Relaxed point defects in In2MgO4 (P4122)

Each is one defect in a periodic cell, named by the atoms that it adds and removes. Nearby atoms may have rearranged, and its site needn't be the most stable one. Unless it was free, the lattice is the bulk crystal's, which may come from another functional.

O in place of one Mg atom (In32Mg15O65, charge -3, atomic moments summing to 0.9 μB), loosely relaxed in r2SCAN:
112
Lattice="-12.5564 0 0 0 -12.5564 0 -6.2782 -6.2782 8.8812" pbc="T T T"
O -1.743 -12.275 0.047
O -7.885 -6.111 0.043
O -1.611 -6.068 0.039
In -6.282 -4.595 0.015
O -1.634 -9.44 0.147
O -1.589 -3.166 0.121
O -7.728 -9.377 0.198
O -7.911 -3.264 0.155
O -7.06 -0.248 0.197
In -10.964 -7.861 1.114
In -4.708 -7.819 1.107
In -10.892 -1.597 1.102
In -4.863 -1.446 1.055
In -8.05 -12.587 2.092
O -3.049 -10.871 2.11
O -9.333 -4.677 2.097
O -3.05 -4.623 2.086
In -1.679 -12.534 2.177
O -6.463 -10.952 2.186
O -12.724 -10.913 2.185
Mg -7.973 -9.448 2.206
Mg -1.64 -9.382 2.221
In -7.919 -6.283 2.217
In -1.636 -6.235 2.211
O -6.422 -4.685 2.195
O -12.699 -4.635 2.172
Mg -1.673 -3.074 2.195
O -12.717 -14.14 2.269
O -3.127 -14.117 2.304
O -9.295 -10.943 2.313
O -12.704 -7.841 2.284
O -6.417 -7.85 2.281
O -3.042 -7.847 2.329
Mg -7.93 -3.155 2.266
O -9.337 -7.875 2.375
O -6.466 -1.68 2.355
O -9.356 -14.256 2.478
In -4.724 -10.983 3.298
In -10.966 -4.666 3.349
In -11.003 -10.944 3.365
In -4.683 -4.676 3.379
O -14.185 -15.564 4.272
O -14.148 -9.304 4.284
O -7.882 -9.283 4.306
O -7.912 -15.619 4.356
In -12.571 -14.166 4.418
Mg -3.17 -14.178 4.404
O -14.186 -12.676 4.369
O -7.906 -12.709 4.396
In -6.249 -7.9 4.427
Mg -3.144 -7.911 4.399
O -14.134 -6.408 4.362
O -7.884 -6.414 4.39
Mg -9.415 -14.189 4.48
In -6.31 -14.178 4.452
O -10.979 -12.688 4.517
O -4.674 -12.693 4.489
O -4.647 -9.343 4.522
In -12.543 -7.888 4.462
Mg -9.388 -7.9 4.476
O -10.928 -6.399 4.51
O -4.652 -6.433 4.482
O -10.967 -15.584 4.594
O -4.676 -15.563 4.571
O -10.93 -9.287 4.605
In -7.875 -10.953 5.5
In -14.147 -10.943 5.53
In -14.112 -4.664 5.513
In -7.835 -4.704 5.58
O -15.757 -7.977 6.402
O -15.777 -14.152 6.505
O -6.09 -7.958 6.525
O -12.411 -14.12 6.596
O -9.516 -14.124 6.551
O -6.143 -14.126 6.598
Mg -17.183 -9.434 6.613
O -12.399 -7.863 6.61
O -9.431 -7.838 6.577
O -15.822 -4.665 6.561
O -12.392 -17.192 6.694
O -6.097 -17.23 6.693
Mg -17.143 -15.726 6.673
Mg -10.919 -15.66 6.658
In -17.196 -12.561 6.662
In -10.922 -12.514 6.668
O -6.136 -10.962 6.683
O -12.415 -10.914 6.707
Mg -10.885 -9.353 6.683
In -10.88 -6.256 6.701
O -9.51 -17.151 6.768
O -15.78 -10.957 6.78
O -9.507 -10.903 6.791
In -17.065 -6.309 6.787
In -14.149 -14.141 7.766
In -7.85 -14.099 7.773
In -14.222 -7.876 7.778
In -7.695 -7.724 7.824
O -10.925 -15.716 8.733
O -17.391 -15.649 8.679
O -17.202 -9.54 8.724
O -18.052 -6.524 8.684
O -10.815 -18.553 8.83
O -17.228 -12.388 8.835
O -10.945 -12.346 8.839
O -10.968 -9.443 8.757
In -18.825 -17.128 8.88
In -12.567 -17.129 8.879
Mg -9.418 -17.094 8.88
Mg -15.695 -10.915 8.879
In -6.274 -10.872 8.864
Mg -9.417 -10.818 8.88
O -15.696 -6.671 8.88

O in place of one In atom (In31Mg16O65, charge +1, atomic moments summing to 1.7 μB), loosely relaxed in r2SCAN:
112
Lattice="-12.5564 0 0 0 -12.5564 0 -6.2782 -6.2782 8.8812" pbc="T T T"
O -1.649 -12.418 0.014
In -6.315 -10.93 0.018
O -7.873 -6.116 0.036
O -1.601 -6.114 0.033
Mg -3.129 -4.639 0.006
O -7.971 -12.382 0.114
O -1.667 -9.514 0.101
O -7.873 -3.211 0.133
O -1.62 -3.23 0.118
O -7.958 -9.536 0.201
In -10.951 -7.866 1.113
In -4.676 -7.865 1.087
In -10.992 -1.55 1.128
In -4.701 -1.584 1.145
O -3.12 -10.958 2.067
O -12.882 -10.929 2.08
O -3.047 -4.664 2.083
O -9.324 -4.645 2.086
In -1.674 -12.573 2.221
O -6.54 -10.945 2.207
Mg -1.701 -9.417 2.198
O -12.713 -7.895 2.241
In -1.651 -6.276 2.199
In -7.894 -6.232 2.212
O -12.713 -4.682 2.168
O -6.42 -4.643 2.168
Mg -7.925 -3.128 2.22
Mg -1.651 -3.14 2.209
O -6.445 -14.152 2.282
In -7.943 -12.584 2.277
Mg -7.867 -9.313 2.254
O -6.402 -7.851 2.263
O -9.287 -7.838 2.339
O -12.737 -1.625 2.257
O -9.335 -14.157 2.366
O -3.058 -14.182 2.366
O -3.053 -7.888 2.351
O -9.532 -10.717 2.48
In -4.74 -10.974 3.346
O -10.663 -10.665 3.327
In -10.976 -4.74 3.311
In -4.686 -4.683 3.329
O -10.717 -9.534 4.173
O -14.158 -9.335 4.294
O -7.839 -9.286 4.319
O -14.184 -3.057 4.293
O -7.89 -3.052 4.308
Mg -15.697 -14.205 4.45
In -12.573 -14.231 4.436
O -14.18 -12.736 4.4
O -7.895 -12.711 4.417
Mg -15.686 -7.923 4.438
In -12.587 -7.942 4.381
Mg -9.314 -7.866 4.404
In -6.232 -7.893 4.446
O -14.153 -6.443 4.375
O -7.851 -6.402 4.395
Mg -9.418 -14.256 4.462
In -6.277 -14.206 4.458
O -4.684 -12.711 4.491
O -10.946 -6.54 4.452
O -4.643 -6.417 4.491
O -10.959 -15.678 4.591
O -4.665 -15.602 4.575
O -10.93 -12.881 4.58
O -4.645 -9.322 4.572
In -14.107 -10.993 5.532
In -7.868 -10.95 5.547
In -14.143 -4.701 5.513
In -7.863 -4.676 5.571
O -15.789 -14.174 6.54
O -12.383 -7.97 6.545
O -9.539 -7.956 6.456
O -15.769 -7.872 6.525
O -12.42 -14.205 6.644
O -9.518 -14.223 6.557
O -6.115 -14.155 6.625
O -6.116 -7.872 6.623
In -10.931 -6.313 6.642
O -12.439 -17.285 6.723
O -6.12 -17.218 6.71
Mg -17.196 -15.683 6.652
Mg -10.937 -15.728 6.672
In -10.904 -12.574 6.673
In -17.175 -12.542 6.668
O -12.366 -10.93 6.692
O -6.117 -10.938 6.698
Mg -17.169 -9.412 6.663
In -17.19 -6.273 6.665
O -9.536 -17.266 6.78
O -15.785 -17.211 6.756
O -15.759 -10.931 6.786
O -9.508 -10.937 6.796
Mg -10.893 -9.447 6.773
In -7.881 -7.879 7.741
In -14.161 -14.156 7.797
In -7.854 -14.127 7.767
In -14.136 -7.854 7.77
O -17.217 -15.783 8.744
O -11.008 -18.714 8.817
Mg -15.728 -17.169 8.771
O -10.99 -15.814 8.76
O -17.217 -12.393 8.844
O -10.941 -12.398 8.832
O -17.211 -9.479 8.753
O -10.935 -9.505 8.786
O -17.209 -18.642 8.85
Mg -9.451 -17.213 8.868
In -6.297 -17.18 8.868
In -18.822 -10.894 8.873
Mg -15.691 -10.89 8.876
In -12.552 -10.911 8.877

O in place of one In atom (In31Mg16O65, charge -1), loosely relaxed in r2SCAN:
112
Lattice="-12.5564 0 0 0 -12.5564 0 -6.2782 -6.2782 8.8812" pbc="T T T"
O -1.672 -12.43 0.007
In -6.323 -10.932 0.031
O -7.874 -6.101 0.034
O -1.605 -6.113 0.04
O -7.973 -12.375 0.122
In -12.585 -10.899 0.087
O -1.696 -9.503 0.096
O -7.87 -3.204 0.125
O -1.626 -3.239 0.121
O -7.949 -9.519 0.206
In -10.937 -7.881 1.138
In -4.667 -7.864 1.065
In -4.709 -1.575 1.147
In -11.007 -1.535 1.169
O -3.167 -10.962 2.065
O -12.897 -10.943 2.119
O -3.053 -4.671 2.081
O -9.319 -4.631 2.079
In -1.646 -12.537 2.235
O -6.508 -10.93 2.213
Mg -1.698 -9.463 2.192
O -12.72 -7.887 2.218
In -1.645 -6.287 2.209
In -7.88 -6.208 2.214
O -12.715 -4.69 2.165
O -6.407 -4.616 2.155
Mg -7.926 -3.097 2.215
Mg -1.66 -3.139 2.214
O -6.465 -14.11 2.28
In -8.024 -12.502 2.312
Mg -7.869 -9.315 2.262
O -9.265 -7.798 2.342
O -6.384 -7.823 2.267
O -12.76 -1.662 2.254
O -9.331 -14.162 2.368
O -3.064 -14.176 2.368
O -9.42 -10.684 2.37
O -3.059 -7.889 2.354
In -10.974 -4.753 3.31
In -4.686 -4.675 3.333
In -4.741 -10.963 3.361
O -10.272 -10.714 3.684
O -10.67 -9.412 4.274
O -14.181 -9.332 4.301
O -7.805 -9.254 4.327
In -12.528 -8.029 4.343
O -14.193 -3.069 4.303
O -7.894 -3.051 4.312
In -12.556 -14.22 4.444
O -14.219 -12.759 4.422
O -7.897 -12.715 4.439
Mg -9.305 -7.859 4.419
O -14.119 -6.462 4.381
O -7.828 -6.373 4.4
Mg -15.703 -14.208 4.455
Mg -9.465 -14.248 4.471
In -6.295 -14.189 4.452
O -4.692 -12.708 4.501
Mg -15.665 -7.917 4.452
In -6.214 -7.87 4.452
O -10.94 -6.537 4.452
O -4.623 -6.395 4.513
O -10.968 -15.728 4.599
O -4.681 -15.599 4.585
O -10.966 -12.915 4.566
O -4.637 -9.306 4.59
In -14.1 -11.006 5.508
In -7.916 -10.936 5.518
In -14.15 -4.716 5.525
In -7.866 -4.656 5.603
O -12.383 -7.97 6.534
O -15.767 -7.857 6.541
O -9.514 -7.93 6.477
O -15.808 -14.172 6.55
O -9.513 -14.244 6.57
O -6.122 -14.15 6.623
In -10.915 -12.585 6.598
O -6.107 -7.863 6.632
In -10.938 -6.318 6.635
O -12.45 -17.301 6.736
Mg -17.212 -15.683 6.675
Mg -10.943 -15.731 6.675
O -12.444 -14.233 6.672
In -17.188 -12.537 6.67
O -12.376 -10.918 6.684
O -6.138 -10.931 6.692
Mg -17.171 -9.402 6.671
Mg -10.871 -9.449 6.695
In -17.191 -6.255 6.703
O -9.549 -17.271 6.786
O -15.782 -17.201 6.793
O -6.132 -17.215 6.757
O -15.762 -10.927 6.784
O -9.508 -10.941 6.81
In -14.171 -14.154 7.798
In -7.863 -14.132 7.772
In -7.874 -7.872 7.76
In -14.119 -7.833 7.773
O -17.233 -15.762 8.74
O -11.025 -18.72 8.809
O -10.998 -15.822 8.758
O -10.947 -12.401 8.8
In -12.544 -10.903 8.85
O -17.219 -9.47 8.764
O -10.935 -9.49 8.761
O -17.208 -18.65 8.866
Mg -9.454 -17.219 8.874
Mg -15.756 -17.145 8.87
O -17.218 -12.393 8.851
Mg -15.692 -10.881 8.875
Mg -9.415 -10.921 8.874
In -6.273 -10.895 8.873

O in place of one In atom (In31Mg16O65, charge -3), loosely relaxed in r2SCAN:
112
Lattice="-12.5564 0 0 0 -12.5564 0 -6.2782 -6.2782 8.8812" pbc="T T T"
O -1.669 -12.463 0.001
O -7.807 -12.425 0.042
In -6.186 -10.962 0.027
O -7.948 -6.178 0.043
In -6.324 -4.695 0.015
Mg -3.164 -4.674 0.017
In -0.013 -4.659 0.004
O -1.639 -6.133 0.059
O -7.925 -3.27 0.131
O -1.641 -3.282 0.132
O -7.709 -9.583 0.207
O -1.742 -9.329 0.303
In -11.159 -8.015 1.03
In -4.708 -7.914 1.13
In -10.954 -1.559 1.071
In -4.649 -1.62 1.113
In -1.489 -12.503 2.089
O -9.315 -10.952 2.105
O -3.023 -10.937 2.076
O -9.373 -4.679 2.09
O -3.091 -4.685 2.109
In -7.934 -12.574 2.192
O -6.411 -10.992 2.207
Mg -7.94 -9.442 2.226
In -8.014 -6.34 2.21
O -12.743 -4.696 2.184
O -6.479 -4.73 2.188
Mg -7.955 -3.175 2.216
Mg -1.645 -3.151 2.211
O -6.436 -1.643 2.208
O -2.974 -14.145 2.289
Mg -14.165 -9.451 2.326
O -6.456 -7.904 2.286
In -1.69 -6.302 2.25
O -12.666 -1.653 2.263
O -9.322 -14.197 2.356
O -12.754 -10.885 2.422
O -9.421 -7.935 2.353
O -3.095 -7.908 2.42
O -12.75 -7.847 2.381
In -10.975 -11 3.335
In -4.649 -10.952 3.306
In -11.01 -4.726 3.342
In -4.745 -4.741 3.392
Mg -3.116 -14.162 4.327
O -14.141 -12.72 4.317
O -7.911 -9.346 4.308
O -14.154 -3.078 4.272
O -7.907 -3.052 4.278
O -4.611 -15.546 4.442
Mg -9.421 -14.228 4.435
In -6.264 -14.212 4.369
O -7.903 -12.727 4.371
O -4.675 -12.69 4.416
O -14.228 -9.309 4.414
Mg -9.452 -7.965 4.431
O -7.939 -6.469 4.388
O -14.169 -6.441 4.432
In -12.577 -14.217 4.465
O -10.939 -12.752 4.52
In -12.572 -7.954 4.499
Mg -15.728 -7.915 4.5
In -6.298 -7.925 4.463
O -10.961 -6.451 4.52
O -4.677 -6.483 4.506
O -10.95 -15.632 4.588
O -10.947 -9.361 4.624
O -4.689 -9.341 4.59
In -14.145 -11.043 5.529
In -7.884 -10.996 5.538
In -7.824 -4.704 5.546
In -14.108 -4.692 5.558
O -15.739 -14.068 6.311
O -5.989 -4.613 6.344
O -9.497 -14.199 6.535
O -6.103 -14.092 6.474
O -9.522 -7.954 6.532
Mg -17.187 -15.684 6.624
In -17.18 -12.55 6.618
O -15.838 -7.877 6.555
O -6.151 -7.913 6.629
O -12.356 -17.26 6.709
Mg -10.905 -15.724 6.677
O -12.484 -14.209 6.664
In -10.961 -12.625 6.692
O -12.421 -10.989 6.723
O -6.151 -10.955 6.697
Mg -10.921 -9.466 6.681
Mg -17.205 -9.408 6.671
O -12.408 -7.912 6.665
In -10.877 -6.309 6.677
O -15.743 -17.224 6.757
O -9.48 -17.233 6.783
O -9.525 -11.007 6.802
O -15.793 -10.932 6.785
In -17.281 -6.218 6.769
In -7.788 -14.079 7.694
In -14.193 -7.876 7.777
In -7.879 -7.88 7.8
In -14.417 -14.292 7.852
O -16.49 -15.364 8.498
O -17.015 -18.723 8.845
O -10.907 -18.721 8.837
O -10.846 -15.825 8.761
O -6.532 -15.477 8.799
O -17.286 -12.417 8.817
O -10.969 -9.564 8.764
O -17.243 -9.531 8.75
Mg -15.692 -17.173 8.866
Mg -9.278 -17.241 8.862
O -10.97 -12.443 8.861
Mg -15.74 -10.949 8.879

O in place of one In atom (In31Mg16O65, charge -5), relaxed in r2SCAN:
112
Lattice="-12.5564 0 0 0 -12.5564 0 -6.2782 -6.2782 8.8812" pbc="T T T"
Mg -3.142 -10.895 0.008
In -6.277 -10.687 -0.001
O -1.612 -6.147 0.037
O -7.876 -6.024 0.031
Mg -3.135 -4.583 0.021
O -7.654 -12.22 0.072
O -7.94 -3.137 0.124
O -1.736 -9.494 0.176
O -7.912 -9.373 0.152
O -1.607 -3.286 0.162
O -2.597 -0.299 0.175
In -11.059 -1.545 1.035
In -4.428 -1.373 1.026
In -11.005 -7.959 1.071
In -4.664 -7.765 1.124
In -1.418 -12.606 1.911
O -3.008 -10.976 2.09
O -9.313 -10.902 2.101
O -3.07 -4.684 2.116
O -9.355 -4.61 2.085
O -6.33 -14.097 2.216
In -7.889 -12.535 2.158
O -6.442 -10.835 2.219
Mg -1.58 -9.488 2.17
Mg -7.961 -9.369 2.229
O -6.453 -7.819 2.213
In -1.648 -6.296 2.214
In -7.954 -6.225 2.198
O -12.713 -4.708 2.19
O -6.45 -4.615 2.17
Mg -7.943 -3.065 2.206
O -12.7 -7.877 2.298
Mg -1.644 -3.158 2.275
O -9.333 -14.13 2.369
O -12.773 -10.968 2.428
O -3.047 -7.89 2.367
O -9.359 -7.839 2.359
O -12.658 -1.753 2.401
O -2.974 -14.205 2.463
In -10.973 -10.954 3.322
In -4.654 -10.994 3.279
In -10.992 -4.652 3.356
In -4.72 -4.679 3.398
O -7.893 -15.568 4.288
O -14.205 -9.276 4.309
O -7.931 -9.283 4.282
O -7.927 -6.399 4.349
O -14.151 -15.63 4.367
Mg -15.656 -14.173 4.438
In -6.25 -14.185 4.385
Mg -9.401 -14.149 4.419
O -14.146 -12.725 4.431
O -7.858 -12.668 4.365
In -6.271 -7.89 4.386
Mg -3.183 -7.894 4.438
O -4.689 -6.454 4.429
O -14.171 -6.411 4.383
In -12.566 -14.169 4.489
O -10.912 -12.677 4.527
O -4.666 -12.691 4.494
O -4.686 -9.355 4.508
In -12.588 -7.906 4.491
Mg -9.436 -7.871 4.458
O -10.98 -6.39 4.512
O -10.908 -15.562 4.593
O -4.632 -15.556 4.567
O -10.944 -9.291 4.589
In -14.12 -10.956 5.479
In -7.847 -10.929 5.519
In -14.183 -4.713 5.598
In -7.865 -4.675 5.553
O -15.869 -7.922 6.416
O -6.057 -4.698 6.431
O -15.786 -14.165 6.507
O -9.48 -14.116 6.518
O -6.183 -8.035 6.473
O -9.505 -7.85 6.511
Mg -10.876 -15.647 6.647
O -6.138 -14.158 6.58
Mg -17.197 -9.437 6.599
O -12.396 -17.111 6.659
Mg -17.256 -15.771 6.704
O -12.388 -14.096 6.662
In -17.191 -12.577 6.663
In -10.886 -12.503 6.677
O -6.127 -10.989 6.685
O -12.391 -10.894 6.707
Mg -10.894 -9.344 6.671
O -12.509 -7.818 6.66
In -10.95 -6.256 6.716
O -15.828 -17.261 6.786
O -9.524 -17.182 6.775
O -15.769 -10.964 6.758
O -9.485 -10.889 6.79
In -17.425 -6.334 6.983
In -7.835 -14.237 7.806
In -14.174 -14.046 7.756
In -7.779 -7.822 7.843
In -14.411 -7.65 7.852
O -17.095 -15.767 8.697
O -10.923 -15.647 8.726
O -17.232 -9.563 8.712
O -16.233 -6.577 8.712
O -11.176 -18.498 8.802
O -17.227 -12.425 8.838
O -10.963 -12.302 8.844
O -10.9 -9.413 8.752
Mg -15.692 -17.171 8.868
Mg -15.705 -10.862 8.855
In -6.28 -10.928 8.878
In -12.559 -10.745 8.879
O -6.275 -6.739 8.872

O in place of one In atom (In31Mg16O65, charge +2, atomic moments summing to 0.8 μB), loosely relaxed in r2SCAN:
112
Lattice="-12.5564 0 0 0 -12.5564 0 -6.2782 -6.2782 8.8812" pbc="T T T"
O -1.632 -12.409 0.029
In -6.308 -10.917 0.01
O -7.874 -6.117 0.038
O -1.605 -6.115 0.033
In -6.283 -4.629 0.003
Mg -3.127 -4.633 0.013
O -7.961 -12.379 0.104
O -1.643 -9.515 0.12
O -7.881 -3.21 0.136
O -1.619 -3.225 0.12
O -7.956 -9.535 0.196
In -10.959 -7.861 1.113
In -4.683 -7.863 1.103
In -4.706 -1.59 1.132
In -10.999 -1.549 1.124
O -3.089 -10.954 2.078
O -12.889 -10.932 2.078
O -3.051 -4.666 2.083
O -9.328 -4.647 2.089
In -1.706 -12.607 2.215
O -6.531 -10.945 2.2
Mg -1.71 -9.384 2.209
Mg -7.851 -9.305 2.248
In -1.655 -6.271 2.197
In -7.899 -6.236 2.213
O -12.714 -4.68 2.173
O -6.428 -4.648 2.17
Mg -1.657 -3.151 2.206
Mg -7.927 -3.137 2.221
In -7.9 -12.61 2.253
O -12.71 -7.897 2.263
O -6.407 -7.853 2.265
O -9.293 -7.849 2.343
O -12.739 -1.615 2.27
O -6.435 -1.616 2.282
O -3.073 -14.203 2.368
O -9.336 -14.145 2.362
O -3.056 -7.882 2.356
O -9.566 -10.723 2.496
In -4.732 -10.975 3.346
O -10.667 -10.67 3.326
In -10.977 -4.729 3.312
In -4.69 -4.689 3.328
O -10.722 -9.569 4.156
O -14.145 -9.335 4.299
O -7.851 -9.292 4.315
O -14.205 -3.07 4.29
O -7.883 -3.055 4.305
In -12.609 -14.26 4.442
O -14.173 -12.736 4.388
O -7.897 -12.708 4.397
In -12.611 -7.898 4.407
In -6.237 -7.898 4.445
Mg -3.139 -7.925 4.439
Mg -9.306 -7.85 4.41
O -14.174 -6.432 4.377
O -7.854 -6.407 4.393
Mg -9.385 -14.264 4.451
In -6.272 -14.211 4.462
Mg -3.153 -14.211 4.452
O -4.681 -12.712 4.486
O -10.945 -6.53 4.458
O -4.65 -6.426 4.488
O -10.956 -15.643 4.581
O -4.667 -15.607 4.574
O -10.934 -12.888 4.58
O -4.648 -9.327 4.57
In -14.106 -10.997 5.537
In -7.862 -10.956 5.546
In -14.149 -4.703 5.527
In -7.863 -4.684 5.557
O -15.784 -14.175 6.537
O -9.517 -14.198 6.54
O -9.536 -7.955 6.462
O -15.768 -7.88 6.523
Mg -17.19 -15.682 6.645
O -12.412 -14.187 6.628
O -6.115 -14.16 6.625
O -12.38 -7.959 6.555
O -6.118 -7.873 6.621
In -10.919 -6.307 6.648
O -12.427 -17.273 6.714
O -6.114 -17.219 6.688
Mg -10.926 -15.717 6.668
In -10.906 -12.569 6.72
In -17.174 -12.544 6.666
O -12.361 -10.935 6.693
O -6.116 -10.941 6.699
Mg -17.17 -9.417 6.665
In -17.187 -6.282 6.655
O -9.527 -17.254 6.783
O -15.792 -17.214 6.753
O -15.758 -10.934 6.785
O -9.515 -10.937 6.786
Mg -10.898 -9.437 6.795
In -7.873 -7.878 7.742
In -14.158 -14.15 7.797
In -7.849 -14.127 7.769
In -14.138 -7.859 7.77
Mg -15.717 -17.175 8.746
O -10.995 -18.703 8.825
O -17.214 -18.637 8.848
In -6.292 -17.182 8.821
O -17.216 -15.791 8.753
O -10.976 -15.803 8.757
O -17.219 -12.393 8.842
O -17.213 -9.478 8.756
O -10.937 -9.513 8.788
Mg -9.441 -17.203 8.872
O -10.942 -12.391 8.853
In -18.823 -10.895 8.874
Mg -15.696 -10.891 8.875

O in place of one In atom (In31Mg16O65, charge -2, atomic moments summing to 0.9 μB), loosely relaxed in r2SCAN:
112
Lattice="-12.5564 0 0 0 -12.5564 0 -6.2782 -6.2782 8.8812" pbc="T T T"
O -1.8 -12.52 0.043
Mg -9.458 -10.899 0.027
In -6.244 -10.94 0.014
O -7.912 -6.157 0.045
Mg -3.154 -4.652 0.004
In -12.544 -4.628 0.002
O -7.831 -12.41 0.062
O -1.795 -9.392 0.137
O -1.61 -6.13 0.051
O -1.626 -3.279 0.128
O -7.9 -3.242 0.131
O -7.775 -9.538 0.195
In -10.991 -7.875 1.113
In -4.697 -7.903 1.112
In -10.949 -1.569 1.097
In -4.651 -1.605 1.112
In -1.525 -12.543 2.111
O -9.308 -10.934 2.131
O -3.046 -10.948 2.073
O -9.34 -4.669 2.089
O -3.072 -4.696 2.091
In -7.927 -12.566 2.214
O -6.424 -10.967 2.203
Mg -7.917 -9.423 2.237
In -7.938 -6.292 2.227
In -1.663 -6.306 2.229
O -12.723 -4.708 2.177
O -6.44 -4.69 2.175
Mg -7.93 -3.151 2.222
Mg -1.649 -3.155 2.214
O -6.423 -1.626 2.239
O -3.01 -14.181 2.336
Mg -14.182 -9.493 2.318
O -12.727 -7.906 2.265
O -6.422 -7.885 2.283
O -12.676 -1.667 2.266
O -9.311 -14.194 2.372
O -12.795 -10.924 2.438
O -9.334 -7.889 2.388
O -3.045 -7.93 2.357
In -10.988 -11.002 3.318
In -4.67 -10.967 3.323
In -10.986 -4.706 3.333
In -4.708 -4.721 3.374
O -7.883 -9.324 4.317
O -14.159 -3.09 4.284
O -7.9 -3.053 4.305
Mg -9.426 -14.226 4.429
In -6.259 -14.218 4.397
Mg -3.121 -14.189 4.379
O -14.16 -12.746 4.352
O -7.888 -12.728 4.401
O -14.214 -9.302 4.373
Mg -9.42 -7.945 4.44
O -14.152 -6.451 4.393
O -7.899 -6.441 4.401
O -4.629 -15.578 4.515
In -12.576 -14.223 4.456
O -10.942 -12.75 4.501
O -4.675 -12.701 4.457
In -12.558 -7.962 4.451
Mg -15.714 -7.908 4.482
In -6.271 -7.908 4.464
O -10.964 -6.453 4.48
O -4.663 -6.453 4.511
O -10.949 -15.63 4.584
O -10.932 -9.348 4.587
O -4.669 -9.332 4.582
In -14.134 -11.023 5.501
In -7.866 -10.974 5.534
In -14.137 -4.715 5.553
In -7.837 -4.699 5.578
O -15.759 -14.114 6.393
O -9.529 -14.198 6.517
O -6.11 -14.1 6.546
O -15.816 -7.871 6.534
O -9.523 -7.935 6.513
O -6.037 -4.612 6.501
O -12.459 -14.2 6.649
In -17.162 -12.542 6.638
O -12.418 -7.907 6.626
O -6.14 -7.909 6.63
O -12.385 -17.254 6.697
Mg -17.186 -15.696 6.675
Mg -10.924 -15.726 6.672
In -10.965 -12.596 6.664
O -12.414 -10.967 6.703
O -6.132 -10.956 6.7
Mg -17.177 -9.4 6.667
Mg -10.915 -9.446 6.657
In -10.909 -6.31 6.653
O -15.756 -17.218 6.786
O -9.51 -17.24 6.788
O -9.512 -10.997 6.791
O -15.767 -10.931 6.777
In -17.273 -6.226 6.786
In -7.839 -13.993 7.631
In -14.299 -14.236 7.813
In -7.878 -7.885 7.779
In -14.185 -7.849 7.776
O -16.714 -15.468 8.608
O -6.727 -15.92 8.669
O -17.211 -9.518 8.748
O -10.948 -9.538 8.745
O -10.985 -18.72 8.819
O -10.882 -15.827 8.757
O -17.243 -12.378 8.828
O -10.956 -12.43 8.839
O -17.015 -18.748 8.854
Mg -9.409 -17.327 8.878
Mg -15.702 -10.918 8.875
In -12.577 -10.936 8.878

O in place of one In atom (In31Mg16O65, charge -4, atomic moments summing to 0.9 μB), relaxed in r2SCAN:
112
Lattice="-12.5564 0 0 0 -12.5564 0 -6.2782 -6.2782 8.8812" pbc="T T T"
Mg -3.102 -10.858 0.003
O -1.611 -6.126 0.039
O -7.881 -6.047 0.032
Mg -3.129 -4.593 0.016
O -7.728 -12.288 0.057
O -7.897 -9.424 0.146
O -7.932 -3.158 0.123
O -1.741 -9.443 0.189
O -1.605 -3.264 0.154
O -2.415 -0.209 0.158
In -11.007 -7.932 1.078
In -4.659 -7.8 1.108
In -11.063 -1.566 1.077
In -4.492 -1.435 1.063
In -1.48 -12.558 2.051
O -3.024 -10.95 2.098
O -9.319 -10.907 2.098
O -3.07 -4.667 2.113
O -9.351 -4.62 2.084
O -6.359 -14.11 2.22
In -7.917 -12.542 2.173
O -6.447 -10.876 2.199
Mg -1.578 -9.459 2.173
Mg -7.955 -9.382 2.221
O -6.443 -7.835 2.214
In -1.652 -6.283 2.216
In -7.951 -6.238 2.201
O -12.714 -4.687 2.188
O -6.447 -4.629 2.169
Mg -7.944 -3.082 2.208
O -12.7 -7.855 2.302
Mg -1.646 -3.146 2.264
O -2.993 -14.185 2.443
O -9.346 -14.145 2.361
O -12.773 -10.942 2.431
O -9.351 -7.851 2.357
O -3.056 -7.872 2.375
O -12.686 -1.714 2.391
In -10.975 -10.953 3.327
In -4.671 -10.985 3.29
In -10.988 -4.665 3.352
In -4.719 -4.679 3.39
O -7.902 -15.571 4.283
O -14.198 -9.274 4.318
O -7.917 -9.298 4.281
O -14.158 -15.619 4.355
Mg -15.67 -14.177 4.441
Mg -9.411 -14.164 4.426
In -6.261 -14.187 4.394
O -14.158 -12.717 4.414
O -7.872 -12.678 4.366
In -6.27 -7.899 4.38
Mg -3.168 -7.899 4.436
O -14.164 -6.41 4.388
O -7.917 -6.409 4.354
In -12.568 -14.176 4.494
O -10.922 -12.687 4.522
O -4.673 -12.69 4.488
O -4.679 -9.344 4.518
In -12.576 -7.907 4.483
Mg -9.426 -7.886 4.451
O -10.965 -6.399 4.511
O -4.679 -6.443 4.463
O -10.922 -15.576 4.593
O -4.638 -15.552 4.556
O -10.936 -9.294 4.593
In -14.12 -10.954 5.489
In -7.85 -10.943 5.523
In -7.863 -4.675 5.548
In -14.168 -4.703 5.585
O -15.847 -7.908 6.433
O -6.061 -4.666 6.433
O -15.781 -14.149 6.501
O -9.487 -14.128 6.521
O -6.154 -7.999 6.482
O -9.492 -7.865 6.517
O -6.137 -14.135 6.576
Mg -17.193 -9.426 6.61
O -12.392 -17.153 6.677
Mg -17.259 -15.74 6.703
Mg -10.884 -15.66 6.655
O -12.396 -14.113 6.661
In -17.187 -12.563 6.661
In -10.888 -12.516 6.675
O -6.125 -10.968 6.686
O -12.391 -10.906 6.708
Mg -10.894 -9.36 6.669
O -12.479 -7.832 6.657
In -10.922 -6.264 6.703
O -15.813 -17.233 6.777
O -9.52 -17.186 6.776
O -15.769 -10.947 6.762
O -9.487 -10.899 6.791
In -17.361 -6.284 6.829
In -7.831 -14.21 7.798
In -14.178 -14.08 7.77
In -7.773 -7.845 7.8
In -14.348 -7.714 7.814
O -17.094 -15.719 8.688
O -10.94 -15.699 8.731
O -17.234 -9.541 8.722
O -16.415 -6.49 8.72
O -11.105 -18.565 8.819
O -17.227 -12.404 8.837
O -10.956 -12.325 8.843
O -10.907 -9.434 8.754
Mg -15.734 -17.136 8.872
In -12.557 -17.05 8.879
Mg -15.709 -10.871 8.86
In -6.28 -10.923 8.878
In -12.558 -10.789 8.88
O -6.274 -6.661 8.872
